Relaxed structures from a DFT study of an adlayer of CH3O on Sc/Si-terminated ScSi(010) (axes c < a < b)

They can include metastable forms and reference structures, such as a clean host or a free molecule. Learned potentials proposed many of the starting structures, and made any amorphous part.

A slab (C5H15O5Sc32Si32), relaxed in rev-vdW-DF2 with the first 32 atoms held:
89
Lattice="10.8048 0 0 -0.896 10.7675 0 0 0 25" pbc="T T F"
Sc 0.619 0.673 6
Sc 6.022 0.673 6
Sc 3.096 3.365 6
Sc 8.499 3.365 6
Sc 0.171 6.057 6
Sc 5.574 6.057 6
Sc 2.648 8.749 6
Sc 8.051 8.749 6
Si 3.321 0.673 6.562
Si 8.723 0.673 6.562
Si 0.395 3.365 6.562
Si 5.798 3.365 6.562
Si 2.873 6.057 6.562
Si 8.275 6.057 6.562
Si -0.053 8.749 6.562
Si 5.35 8.749 6.562
Si 4.559 2.019 8.182
Si 9.961 2.019 8.182
Si 1.634 4.711 8.182
Si 7.036 4.711 8.182
Si 4.111 7.403 8.182
Si 9.514 7.403 8.182
Si 1.186 10.095 8.182
Si 6.588 10.095 8.182
Sc 1.858 2.019 8.744
Sc 7.26 2.019 8.744
Sc 4.335 4.711 8.744
Sc 9.738 4.711 8.744
Sc 1.41 7.403 8.744
Sc 6.812 7.403 8.744
Sc 3.887 10.095 8.744
Sc 9.289 10.095 8.744
Sc 9.963 2.018 10.921
Sc 7.062 4.688 10.93
Sc 4.114 7.403 10.926
Sc 1.164 10.118 10.93
Sc 4.561 2.02 10.97
Sc 1.655 4.733 10.97
Sc 9.516 7.403 10.968
Sc 6.57 10.073 10.97
Si 7.242 1.982 11.526
Si 1.881 2.058 11.524
Si 4.327 4.677 11.478
Si 9.774 4.733 11.532
Si 1.378 7.393 11.473
Si 6.849 7.414 11.473
Si 3.896 10.131 11.471
Si 9.255 10.072 11.525
Si 5.595 6.041 12.921
Si 2.637 8.763 12.921
Si 0.546 0.742 13.006
Si 8.57 3.293 13.012
Si 5.959 0.647 13.199
Si 3.169 3.38 13.212
Si 0.199 6.128 13.204
Si 8.046 8.674 13.2
Sc 3.15 0.522 13.8
Sc 5.983 3.51 13.811
Sc 8.153 5.864 13.806
Sc 3.037 6.225 13.787
Sc 5.21 8.582 13.777
Sc 0.085 8.934 13.799
Sc 8.693 0.635 13.87
Sc 0.416 3.398 13.854
O 7.097 4.666 15.248
O 4.168 7.376 15.226
O 1.199 10.084 15.241
O 8.555 0.467 15.74
O 0.154 3.361 15.714
H -0.563 10.663 16.245
C 1.432 0.002 16.309
H 1.638 1.09 16.286
H 5.395 5.119 16.399
C 6.489 5.279 16.382
H 6.643 6.376 16.385
H 2.508 8.004 16.358
C 3.612 8.037 16.36
H 3.891 9.111 16.382
H 9.245 3.183 16.849
C 10.332 3.354 16.958
C 8.22 0.149 17.051
H 7.438 9.829 17.241
H 7.17 0.423 17.274
H 6.925 4.862 17.307
H 3.987 7.569 17.287
H 0.884 10.366 17.277
H -0.322 4.319 17.481
H -0.063 2.554 17.605
H 8.867 0.685 17.771

A slab (C5H15O5Sc32Si32), relaxed in rev-vdW-DF2 with the first 32 atoms held:
89
Lattice="10.8048 0 0 -0.896 10.7675 0 0 0 25" pbc="T T F"
Sc 0.619 0.673 6
Sc 6.022 0.673 6
Sc 3.096 3.365 6
Sc 8.499 3.365 6
Sc 0.171 6.057 6
Sc 5.574 6.057 6
Sc 2.648 8.749 6
Sc 8.051 8.749 6
Si 3.321 0.673 6.562
Si 8.723 0.673 6.562
Si 0.395 3.365 6.562
Si 5.798 3.365 6.562
Si 2.873 6.057 6.562
Si 8.275 6.057 6.562
Si -0.053 8.749 6.562
Si 5.35 8.749 6.562
Si 4.559 2.019 8.182
Si 9.961 2.019 8.182
Si 1.634 4.711 8.182
Si 7.036 4.711 8.182
Si 4.111 7.403 8.182
Si 9.514 7.403 8.182
Si 1.186 10.095 8.182
Si 6.588 10.095 8.182
Sc 1.858 2.019 8.744
Sc 7.26 2.019 8.744
Sc 4.335 4.711 8.744
Sc 9.738 4.711 8.744
Sc 1.41 7.403 8.744
Sc 6.812 7.403 8.744
Sc 3.887 10.095 8.744
Sc 9.289 10.095 8.744
Sc 9.981 2.038 10.929
Sc 7.06 4.687 10.939
Sc 4.092 7.377 10.941
Sc 1.158 10.114 10.938
Sc 4.584 1.997 10.957
Sc 1.659 4.734 10.966
Sc 9.491 7.424 10.961
Sc 6.567 10.069 10.981
Si 4.345 4.662 11.434
Si 1.362 7.406 11.433
Si 1.887 2.047 11.489
Si 9.767 4.74 11.492
Si 6.819 7.407 11.508
Si 3.891 10.103 11.496
Si 7.269 1.981 11.563
Si 9.252 10.098 11.558
Si 2.616 8.707 12.941
Si 0.56 0.811 13.045
Si 8.64 3.321 13.044
Si 5.534 6.014 12.95
Si 3.233 3.306 13.098
Si 0.121 6.176 13.103
Si 5.971 0.618 13.222
Si 8.017 8.691 13.232
Sc 3.167 0.502 13.785
Sc 6.013 3.481 13.809
Sc 0.603 3.59 13.825
Sc 8.125 5.876 13.804
Sc 5.148 8.524 13.832
Sc 0.061 8.958 13.798
Sc 8.711 0.672 13.88
Sc 2.875 6.051 13.943
O 1.196 10.082 15.246
O 7.105 4.648 15.258
O 1.68 4.751 15.303
O 4.085 7.303 15.275
O 8.783 0.984 15.741
H 3.067 3.458 16.199
H 1.548 1.035 16.326
H -0.569 10.517 16.31
C 0.522 10.701 16.338
H 5.331 4.916 16.355
C 6.406 5.182 16.379
H 6.451 6.287 16.406
C 3.442 7.888 16.404
H 3.467 8.994 16.366
C 2.262 4.179 16.463
H 2.373 7.604 16.457
H 8.645 2.733 16.834
C 8.758 1.639 16.969
H 1.505 3.639 17.063
H 2.699 4.96 17.111
H 6.841 4.783 17.312
H 3.938 7.555 17.334
H 0.926 10.318 17.292
H 9.692 1.459 17.54
H 7.915 1.284 17.593

A slab (C7H21O7Sc32Si32), relaxed in rev-vdW-DF2 with the first 32 atoms held:
99
Lattice="10.8048 0 0 -0.896 10.7675 0 0 0 25" pbc="T T F"
Sc 0.619 0.673 6
Sc 6.022 0.673 6
Sc 3.096 3.365 6
Sc 8.499 3.365 6
Sc 0.171 6.057 6
Sc 5.574 6.057 6
Sc 2.648 8.749 6
Sc 8.051 8.749 6
Si 3.321 0.673 6.562
Si 8.723 0.673 6.562
Si 0.395 3.365 6.562
Si 5.798 3.365 6.562
Si 2.873 6.057 6.562
Si 8.275 6.057 6.562
Si -0.053 8.749 6.562
Si 5.35 8.749 6.562
Si 4.559 2.019 8.182
Si 9.961 2.019 8.182
Si 1.634 4.711 8.182
Si 7.036 4.711 8.182
Si 4.111 7.403 8.182
Si 9.514 7.403 8.182
Si 1.186 10.095 8.182
Si 6.588 10.095 8.182
Sc 1.858 2.019 8.744
Sc 7.26 2.019 8.744
Sc 4.335 4.711 8.744
Sc 9.738 4.711 8.744
Sc 1.41 7.403 8.744
Sc 6.812 7.403 8.744
Sc 3.887 10.095 8.744
Sc 9.289 10.095 8.744
Sc 4.578 1.998 10.949
Sc 7.053 4.69 10.947
Sc 1.164 10.109 10.944
Sc 9.98 2.039 10.959
Sc 1.65 4.723 10.956
Sc 4.088 7.378 10.954
Sc 9.49 7.421 10.952
Sc 6.571 10.072 10.958
Si 4.35 4.686 11.446
Si 1.384 7.413 11.431
Si 1.865 2.026 11.478
Si 9.749 4.72 11.494
Si 6.795 7.399 11.508
Si 3.885 10.081 11.505
Si 7.28 1.988 11.551
Si 9.261 10.112 11.562
Si 3.155 3.344 13.023
Si 5.584 5.981 13.031
Si 0.169 6.122 13.029
Si 2.565 8.752 13.012
Si 6.034 0.587 13.149
Si 0.637 0.754 13.105
Si 8.564 3.378 13.099
Si 7.967 8.746 13.153
Sc 3.329 0.663 13.875
Sc 8.762 0.714 13.874
Sc 5.832 3.326 13.868
Sc 0.574 3.573 13.92
Sc 8.291 6.044 13.879
Sc 5.126 8.507 13.872
Sc -0.097 8.795 13.87
Sc 2.868 6.045 13.998
O 1.695 4.807 15.308
O 4.043 7.323 15.295
O 9.301 1.302 15.618
O 3.611 0.753 15.731
O 5.947 3.575 15.71
O 8.632 6.111 15.713
O -0.004 9.058 15.711
H 0.414 2.031 15.911
H 9.864 3.274 15.937
H 2.979 8.928 16.148
C 10.15 2.221 16.205
H 2.713 3.198 16.201
C 2.372 4.224 16.428
C 3.328 7.909 16.392
H 2.432 7.31 16.643
H 3.266 4.816 16.7
H -0.46 6.326 16.845
H 5.328 0.955 16.867
C 4.231 0.869 16.978
C 6.257 3.959 17.015
C 9.247 6.246 16.959
C -0.027 9.598 16.999
H 6.438 5.048 17.067
H 0.607 10.501 17.05
H 10.132 2.172 17.311
H 1.696 4.201 17.301
H 3.979 7.944 17.282
H 9.747 9.879 17.284
H 7.167 3.439 17.368
H 3.876 1.768 17.515
H 8.889 7.155 17.476
H 9.022 5.374 17.602
H 3.112 10.758 17.612
H 5.43 3.706 17.704
H 0.35 8.865 17.737

A slab (C7H21O7Sc32Si32), relaxed in rev-vdW-DF2 with the first 32 atoms held:
99
Lattice="10.8048 0 0 -0.896 10.7675 0 0 0 25" pbc="T T F"
Sc 0.619 0.673 6
Sc 6.022 0.673 6
Sc 3.096 3.365 6
Sc 8.499 3.365 6
Sc 0.171 6.057 6
Sc 5.574 6.057 6
Sc 2.648 8.749 6
Sc 8.051 8.749 6
Si 3.321 0.673 6.562
Si 8.723 0.673 6.562
Si 0.395 3.365 6.562
Si 5.798 3.365 6.562
Si 2.873 6.057 6.562
Si 8.275 6.057 6.562
Si -0.053 8.749 6.562
Si 5.35 8.749 6.562
Si 4.559 2.019 8.182
Si 9.961 2.019 8.182
Si 1.634 4.711 8.182
Si 7.036 4.711 8.182
Si 4.111 7.403 8.182
Si 9.514 7.403 8.182
Si 1.186 10.095 8.182
Si 6.588 10.095 8.182
Sc 1.858 2.019 8.744
Sc 7.26 2.019 8.744
Sc 4.335 4.711 8.744
Sc 9.738 4.711 8.744
Sc 1.41 7.403 8.744
Sc 6.812 7.403 8.744
Sc 3.887 10.095 8.744
Sc 9.289 10.095 8.744
Sc 4.577 1.999 10.947
Sc 7.055 4.688 10.949
Sc 9.491 7.424 10.948
Sc 1.162 10.111 10.947
Sc 9.976 2.038 10.958
Sc 1.653 4.728 10.951
Sc 4.09 7.38 10.953
Sc 6.567 10.071 10.96
Si 4.356 4.688 11.443
Si 1.388 7.418 11.423
Si 1.858 2.027 11.492
Si 9.748 4.715 11.505
Si 6.796 7.395 11.498
Si 3.88 10.082 11.498
Si 7.281 1.992 11.562
Si 9.262 10.116 11.567
Si 3.168 3.347 13.018
Si 5.587 5.984 13.028
Si 0.173 6.138 13.017
Si 2.568 8.749 13.012
Si 6.018 0.588 13.137
Si 0.62 0.761 13.137
Si 8.569 3.368 13.132
Si 7.965 8.736 13.137
Sc 3.322 0.662 13.879
Sc 8.716 0.672 13.909
Sc 5.826 3.335 13.883
Sc 0.588 3.594 13.86
Sc 8.296 6.05 13.871
Sc 5.133 8.512 13.873
Sc -0.097 8.793 13.867
Sc 2.872 6.045 13.997
O 1.634 4.782 15.28
O 4.056 7.308 15.293
O 3.526 0.768 15.738
O 5.861 3.675 15.723
O 8.639 6.097 15.702
O -0.015 9.052 15.712
O 8.617 0.731 15.77
H 3.098 8.956 16.191
H 3.268 3.88 16.252
H 1.722 3.026 16.436
C 2.182 4.035 16.37
C 3.32 7.89 16.378
H 2.346 7.381 16.517
H 5.976 5.402 16.852
H -0.546 6.572 16.886
H -0.063 10.73 16.912
C 6.04 4.304 16.959
C 9.245 6.138 16.958
C -0.08 9.626 16.98
C 8.342 0.89 17.127
C 3.953 0.972 17.05
H 4.859 1.605 17.07
H 7.387 1.427 17.273
H 1.98 4.56 17.319
H 3.899 7.789 17.312
H 7.03 4.058 17.381
H 9.33 5.12 17.386
H 4.19 0.011 17.545
H 9.795 9.325 17.497
H 9.142 1.469 17.626
H 0.779 9.308 17.602
H 7.375 10.676 17.632
H 3.167 1.469 17.651
H 5.267 3.976 17.68
H 8.653 6.755 17.66

A slab (C7H21O7Sc32Si32), relaxed in rev-vdW-DF2 with the first 32 atoms held:
99
Lattice="10.8048 0 0 -0.896 10.7675 0 0 0 25" pbc="T T F"
Sc 0.619 0.673 6
Sc 6.022 0.673 6
Sc 3.096 3.365 6
Sc 8.499 3.365 6
Sc 0.171 6.057 6
Sc 5.574 6.057 6
Sc 2.648 8.749 6
Sc 8.051 8.749 6
Si 3.321 0.673 6.562
Si 8.723 0.673 6.562
Si 0.395 3.365 6.562
Si 5.798 3.365 6.562
Si 2.873 6.057 6.562
Si 8.275 6.057 6.562
Si -0.053 8.749 6.562
Si 5.35 8.749 6.562
Si 4.559 2.019 8.182
Si 9.961 2.019 8.182
Si 1.634 4.711 8.182
Si 7.036 4.711 8.182
Si 4.111 7.403 8.182
Si 9.514 7.403 8.182
Si 1.186 10.095 8.182
Si 6.588 10.095 8.182
Sc 1.858 2.019 8.744
Sc 7.26 2.019 8.744
Sc 4.335 4.711 8.744
Sc 9.738 4.711 8.744
Sc 1.41 7.403 8.744
Sc 6.812 7.403 8.744
Sc 3.887 10.095 8.744
Sc 9.289 10.095 8.744
Sc 4.578 1.999 10.947
Sc 7.055 4.688 10.948
Sc 9.492 7.424 10.948
Sc 1.162 10.111 10.947
Sc 9.976 2.038 10.957
Sc 1.654 4.728 10.951
Sc 4.091 7.38 10.953
Sc 6.567 10.071 10.96
Si 4.356 4.688 11.443
Si 1.388 7.418 11.423
Si 1.858 2.027 11.492
Si 9.749 4.715 11.504
Si 6.796 7.395 11.498
Si 3.88 10.082 11.498
Si 7.281 1.992 11.562
Si 9.262 10.116 11.567
Si 3.168 3.347 13.018
Si 5.587 5.984 13.028
Si 0.174 6.138 13.017
Si 2.568 8.749 13.012
Si 6.018 0.588 13.137
Si 0.62 0.761 13.136
Si 8.569 3.369 13.131
Si 7.965 8.737 13.138
Sc 3.322 0.661 13.878
Sc 8.717 0.675 13.908
Sc 5.826 3.335 13.883
Sc 0.588 3.594 13.86
Sc 8.296 6.05 13.87
Sc 5.133 8.511 13.874
Sc -0.097 8.792 13.867
Sc 2.872 6.045 13.997
O 1.634 4.781 15.28
O 4.056 7.307 15.294
O 3.524 0.765 15.738
O 5.857 3.678 15.724
O 8.642 6.085 15.702
O -0.019 9.044 15.713
O 8.624 0.769 15.768
H 3.095 8.954 16.192
H 3.266 3.876 16.253
H 1.716 3.028 16.442
C 2.179 4.035 16.372
C 3.32 7.889 16.38
H 2.348 7.377 16.521
H 5.992 5.409 16.845
H -0.542 6.553 16.887
H -0.111 10.715 16.921
C 6.037 4.31 16.958
C 9.256 6.104 16.954
C -0.089 9.611 16.985
C 3.944 0.973 17.052
C 8.356 0.99 17.119
H 4.812 1.654 17.078
H 7.321 1.351 17.259
H 1.98 4.564 17.32
H 3.902 7.79 17.312
H 7.02 4.05 17.39
H 9.356 5.077 17.357
H 4.236 0.019 17.531
H 9.043 1.75 17.538
H 9.803 9.276 17.511
H 0.788 9.32 17.595
H 8.485 0.059 17.702
H 3.133 1.414 17.662
H 5.253 3.999 17.675
H 8.66 6.696 17.675

A slab (C7H21O7Sc32Si32), relaxed in rev-vdW-DF2 with the first 32 atoms held:
99
Lattice="10.8048 0 0 -0.896 10.7675 0 0 0 25" pbc="T T F"
Sc 0.619 0.673 6
Sc 6.022 0.673 6
Sc 3.096 3.365 6
Sc 8.499 3.365 6
Sc 0.171 6.057 6
Sc 5.574 6.057 6
Sc 2.648 8.749 6
Sc 8.051 8.749 6
Si 3.321 0.673 6.562
Si 8.723 0.673 6.562
Si 0.395 3.365 6.562
Si 5.798 3.365 6.562
Si 2.873 6.057 6.562
Si 8.275 6.057 6.562
Si -0.053 8.749 6.562
Si 5.35 8.749 6.562
Si 4.559 2.019 8.182
Si 9.961 2.019 8.182
Si 1.634 4.711 8.182
Si 7.036 4.711 8.182
Si 4.111 7.403 8.182
Si 9.514 7.403 8.182
Si 1.186 10.095 8.182
Si 6.588 10.095 8.182
Sc 1.858 2.019 8.744
Sc 7.26 2.019 8.744
Sc 4.335 4.711 8.744
Sc 9.738 4.711 8.744
Sc 1.41 7.403 8.744
Sc 6.812 7.403 8.744
Sc 3.887 10.095 8.744
Sc 9.289 10.095 8.744
Sc 9.984 1.998 10.948
Sc 1.652 4.688 10.947
Sc 4.089 7.42 10.947
Sc 6.563 10.111 10.949
Sc 4.576 2.035 10.958
Sc 7.051 4.731 10.95
Sc 9.492 7.38 10.953
Sc 1.163 10.072 10.96
Si 9.755 4.69 11.424
Si 6.788 7.421 11.442
Si 7.264 2.03 11.504
Si 4.344 4.711 11.491
Si 1.398 7.395 11.498
Si 9.283 10.078 11.499
Si 1.881 1.994 11.568
Si 3.857 10.113 11.561
Si 8.579 3.373 13.017
Si 0.179 5.977 13.012
Si 5.551 6.126 13.017
Si 7.976 8.755 13.028
Si 0.613 0.587 13.139
Si 6.019 0.743 13.13
Si 3.184 3.375 13.136
Si 2.563 8.74 13.138
Sc 3.321 0.67 13.91
Sc 8.712 0.692 13.874
Sc 0.442 3.326 13.867
Sc 6.009 3.576 13.86
Sc 2.863 6.06 13.876
Sc -0.273 8.512 13.874
Sc 5.315 8.775 13.881
Sc 8.263 6.054 13.996
O 7.107 4.715 15.28
O 9.42 7.34 15.294
O 8.726 1.041 15.705
O 0.678 3.439 15.713
O 2.952 6.305 15.732
O 5.641 8.843 15.721
O 3.404 0.62 15.772
H 0.336 6.525 16.197
H 6.113 6.294 16.252
H 5.342 4.704 16.429
C 6.325 5.217 16.368
C 10.06 6.66 16.383
H 9.631 5.651 16.528
H 9.037 2.713 16.871
H 7.323 8.985 16.913
C 8.716 1.66 16.956
C 1.224 3.426 16.995
H 2.299 3.684 16.964
C 3.067 6.822 17.023
H 3.152 7.924 16.999
C 6.221 9.058 16.973
C 3.618 0.444 17.139
H 6.858 5.042 17.319
H 9.914 7.236 17.313
H 3.466 10.414 17.319
H 7.7 1.638 17.395
H 5.968 10.063 17.355
H 1.118 2.427 17.455
H 3.965 6.425 17.532
H 3.992 1.377 17.602
H 0.715 4.161 17.648
H 2.188 6.55 17.637
H 2.679 0.166 17.652
H 9.401 1.144 17.654
H 5.858 8.311 17.705

A slab (C8H24O8Sc32Si32), relaxed in rev-vdW-DF2 with the first 32 atoms held:
104
Lattice="10.8048 0 0 -0.896 10.7675 0 0 0 25" pbc="T T F"
Sc 0.619 0.673 6
Sc 6.022 0.673 6
Sc 3.096 3.365 6
Sc 8.499 3.365 6
Sc 0.171 6.057 6
Sc 5.574 6.057 6
Sc 2.648 8.749 6
Sc 8.051 8.749 6
Si 3.321 0.673 6.562
Si 8.723 0.673 6.562
Si 0.395 3.365 6.562
Si 5.798 3.365 6.562
Si 2.873 6.057 6.562
Si 8.275 6.057 6.562
Si -0.053 8.749 6.562
Si 5.35 8.749 6.562
Si 4.559 2.019 8.182
Si 9.961 2.019 8.182
Si 1.634 4.711 8.182
Si 7.036 4.711 8.182
Si 4.111 7.403 8.182
Si 9.514 7.403 8.182
Si 1.186 10.095 8.182
Si 6.588 10.095 8.182
Sc 1.858 2.019 8.744
Sc 7.26 2.019 8.744
Sc 4.335 4.711 8.744
Sc 9.738 4.711 8.744
Sc 1.41 7.403 8.744
Sc 6.812 7.403 8.744
Sc 3.887 10.095 8.744
Sc 9.289 10.095 8.744
Sc 4.555 2.015 10.946
Sc 9.957 2.015 10.946
Sc 1.631 4.706 10.945
Sc 7.032 4.707 10.945
Sc 4.107 7.399 10.946
Sc 9.51 7.399 10.946
Sc 1.182 10.091 10.945
Sc 6.585 10.09 10.945
Si 1.852 2.016 11.503
Si 7.258 2.013 11.503
Si 4.333 4.705 11.503
Si 9.731 4.708 11.503
Si 1.408 7.396 11.503
Si 6.806 7.4 11.503
Si 3.881 10.092 11.503
Si 9.287 10.088 11.503
Si 0.616 0.671 13.082
Si 6.02 0.67 13.081
Si 3.095 3.362 13.082
Si 8.496 3.363 13.081
Si 0.169 6.053 13.081
Si 5.571 6.055 13.082
Si 2.645 8.747 13.081
Si 8.049 8.746 13.082
Sc 3.324 0.665 13.889
Sc 8.714 0.676 13.889
Sc 0.397 3.358 13.89
Sc 5.79 3.367 13.89
Sc 8.278 6.049 13.889
Sc 2.864 6.059 13.889
Sc 5.352 8.742 13.89
Sc -0.06 8.75 13.89
O 3.649 0.725 15.715
O 8.745 1.006 15.714
O 0.692 3.409 15.718
O 5.817 3.666 15.718
O 8.603 6.109 15.715
O 2.895 6.389 15.715
O 5.647 8.794 15.718
O -0.034 9.05 15.718
H 5.39 0.733 16.823
H 8.611 2.743 16.821
H -0.461 6.117 16.823
H 2.76 8.126 16.821
C 4.293 0.732 16.956
C 8.698 1.65 16.955
C 1.249 3.374 16.999
H 2.174 3.977 17.033
C 5.733 4.221 16.998
H 6.255 5.194 17.029
C 9.247 6.117 16.956
C 2.848 7.033 16.955
C 6.204 8.758 16.999
H 7.128 9.364 17.033
C -0.117 9.605 16.998
H 0.405 10.579 17.029
H 1.499 2.335 17.282
H 4.677 4.381 17.281
H 6.456 7.72 17.282
H 9.631 9.766 17.281
H 7.826 1.299 17.538
H 9.614 1.442 17.536
H 4.01 1.63 17.535
H 8.966 5.222 17.542
H 1.976 6.682 17.539
H 3.764 6.825 17.536
H 8.965 7.015 17.534
H 3.116 10.604 17.541
H 6.198 3.55 17.743
H 0.54 3.779 17.743
H 0.348 8.935 17.743
H 5.494 9.162 17.744

A slab (C8H24O8Sc32Si32), relaxed in rev-vdW-DF2 with the first 32 atoms held:
104
Lattice="10.8048 0 0 -0.896 10.7675 0 0 0 25" pbc="T T F"
Sc 0.619 0.673 6
Sc 6.022 0.673 6
Sc 3.096 3.365 6
Sc 8.499 3.365 6
Sc 0.171 6.057 6
Sc 5.574 6.057 6
Sc 2.648 8.749 6
Sc 8.051 8.749 6
Si 3.321 0.673 6.562
Si 8.723 0.673 6.562
Si 0.395 3.365 6.562
Si 5.798 3.365 6.562
Si 2.873 6.057 6.562
Si 8.275 6.057 6.562
Si -0.053 8.749 6.562
Si 5.35 8.749 6.562
Si 4.559 2.019 8.182
Si 9.961 2.019 8.182
Si 1.634 4.711 8.182
Si 7.036 4.711 8.182
Si 4.111 7.403 8.182
Si 9.514 7.403 8.182
Si 1.186 10.095 8.182
Si 6.588 10.095 8.182
Sc 1.858 2.019 8.744
Sc 7.26 2.019 8.744
Sc 4.335 4.711 8.744
Sc 9.738 4.711 8.744
Sc 1.41 7.403 8.744
Sc 6.812 7.403 8.744
Sc 3.887 10.095 8.744
Sc 9.289 10.095 8.744
Sc 9.969 2.011 10.942
Sc 1.65 4.68 10.949
Sc 4.105 7.409 10.94
Sc 4.559 2.018 10.982
Sc 7.048 4.729 10.959
Sc 9.504 7.389 10.969
Sc 1.158 10.067 10.975
Sc 6.559 10.11 10.955
Si 9.753 4.701 11.446
Si 1.876 1.997 11.534
Si 7.249 2.025 11.517
Si 4.336 4.7 11.499
Si 1.401 7.372 11.47
Si 6.805 7.421 11.465
Si 3.861 10.109 11.526
Si 9.261 10.079 11.467
Si 0.557 0.653 13.044
Si 8.557 3.38 13.03
Si 0.198 5.998 13.029
Si 5.56 6.106 13.025
Si 2.632 8.693 13.044
Si 5.965 0.73 13.123
Si 3.174 3.321 13.124
Si 8.015 8.771 13.051
Sc 8.67 0.704 13.875
Sc 0.439 3.332 13.88
Sc 5.989 3.562 13.927
Sc 2.877 6.026 13.87
Sc 5.33 8.774 13.873
Sc 8.288 6.074 14.026
Sc -0.154 8.626 14.038
Sc 3.082 0.393 14.242
O 7.134 4.785 15.312
O 9.441 7.326 15.327
O 0.923 9.797 15.389
O 8.726 1.062 15.711
O 0.697 3.428 15.726
O 2.923 6.375 15.715
O 5.545 8.937 15.715
O 3.867 1.284 15.756
H 4.438 3.269 15.817
H 5.796 2.025 15.863
C 4.744 2.252 16.19
H 5.422 5.61 16.218
H 0.319 6.385 16.166
H 0.772 0.616 16.278
C 6.491 5.416 16.426
C 10.085 6.659 16.421
C 0.247 10.37 16.514
H 9.553 5.725 16.683
H 6.961 6.391 16.655
H 8.773 2.824 16.788
H 2.866 8.149 16.775
H -0.625 9.754 16.801
C 8.746 1.728 16.938
C 2.972 7.061 16.933
C 1.223 3.541 17.016
C 5.853 9.311 17.024
H 1.991 4.334 17.051
H 6.897 9.666 17.09
H 4.777 2.336 17.293
H 1.693 2.591 17.331
H 6.579 4.772 17.319
H 10.088 7.315 17.309
H 3.934 6.879 17.448
H 5.185 10.126 17.363
H 0.942 10.43 17.368
H 9.637 1.442 17.528
H 7.848 1.476 17.534
H 2.16 6.723 17.605
H 0.426 3.79 17.742
H 5.726 8.457 17.716

A slab (C8H24O8Sc32Si32), relaxed in rev-vdW-DF2 with the first 32 atoms held:
104
Lattice="10.8048 0 0 -0.896 10.7675 0 0 0 25" pbc="T T F"
Sc 0.619 0.673 6
Sc 6.022 0.673 6
Sc 3.096 3.365 6
Sc 8.499 3.365 6
Sc 0.171 6.057 6
Sc 5.574 6.057 6
Sc 2.648 8.749 6
Sc 8.051 8.749 6
Si 3.321 0.673 6.562
Si 8.723 0.673 6.562
Si 0.395 3.365 6.562
Si 5.798 3.365 6.562
Si 2.873 6.057 6.562
Si 8.275 6.057 6.562
Si -0.053 8.749 6.562
Si 5.35 8.749 6.562
Si 4.559 2.019 8.182
Si 9.961 2.019 8.182
Si 1.634 4.711 8.182
Si 7.036 4.711 8.182
Si 4.111 7.403 8.182
Si 9.514 7.403 8.182
Si 1.186 10.095 8.182
Si 6.588 10.095 8.182
Sc 1.858 2.019 8.744
Sc 7.26 2.019 8.744
Sc 4.335 4.711 8.744
Sc 9.738 4.711 8.744
Sc 1.41 7.403 8.744
Sc 6.812 7.403 8.744
Sc 3.887 10.095 8.744
Sc 9.289 10.095 8.744
Sc 4.557 2.017 10.945
Sc 9.959 2.018 10.945
Sc 1.632 4.709 10.946
Sc 7.034 4.709 10.946
Sc 4.108 7.401 10.945
Sc 9.511 7.4 10.945
Sc 1.183 10.093 10.946
Sc 6.586 10.092 10.946
Si 1.853 2.018 11.502
Si 7.259 2.015 11.503
Si 4.334 4.707 11.503
Si 9.733 4.71 11.503
Si 1.409 7.399 11.503
Si 6.807 7.402 11.503
Si 3.882 10.094 11.503
Si 9.289 10.091 11.503
Si 0.618 0.674 13.081
Si 6.022 0.673 13.082
Si 3.096 3.365 13.08
Si 8.498 3.366 13.082
Si 0.172 6.057 13.082
Si 5.572 6.058 13.081
Si 8.051 8.748 13.081
Si 2.647 8.75 13.082
Sc 3.325 0.669 13.889
Sc 8.718 0.678 13.889
Sc 0.4 3.36 13.889
Sc 5.791 3.37 13.889
Sc 2.867 6.062 13.889
Sc 8.279 6.053 13.89
Sc 5.354 8.744 13.889
Sc -0.059 8.755 13.889
O 3.628 0.738 15.716
O 8.758 0.987 15.716
O 0.731 3.434 15.713
O 5.837 3.708 15.713
O 8.581 6.123 15.716
O 2.908 6.37 15.716
O 5.684 8.819 15.713
O -0.014 9.095 15.713
H 0.784 0.074 16.807
H 2.474 3.507 16.815
H 5.724 5.448 16.816
H 7.425 8.886 16.82
C -0.048 9.748 16.949
C 4.194 0.719 16.994
H 5.143 1.284 17.001
C 8.69 1.551 16.993
H 9.217 2.521 17.013
C 1.379 3.458 16.953
C 5.805 4.355 16.952
C 9.144 6.104 16.995
H 10.069 6.708 17.016
C 2.837 6.933 16.993
H 3.366 7.903 17.015
C 6.329 8.843 16.954
H 7.638 1.718 17.285
H 9.394 5.07 17.291
H 1.784 7.101 17.283
H 3.507 10.447 17.307
H 1.139 2.546 17.53
H 4.936 4.011 17.544
H 6.725 4.141 17.525
H 1.062 4.338 17.54
H 6.082 7.935 17.534
H 9.879 9.419 17.535
H 0.865 9.525 17.53
H 6.014 9.727 17.538
H 9.158 0.882 17.738
H 3.508 1.176 17.73
H 3.303 6.263 17.739
H 8.438 6.52 17.736
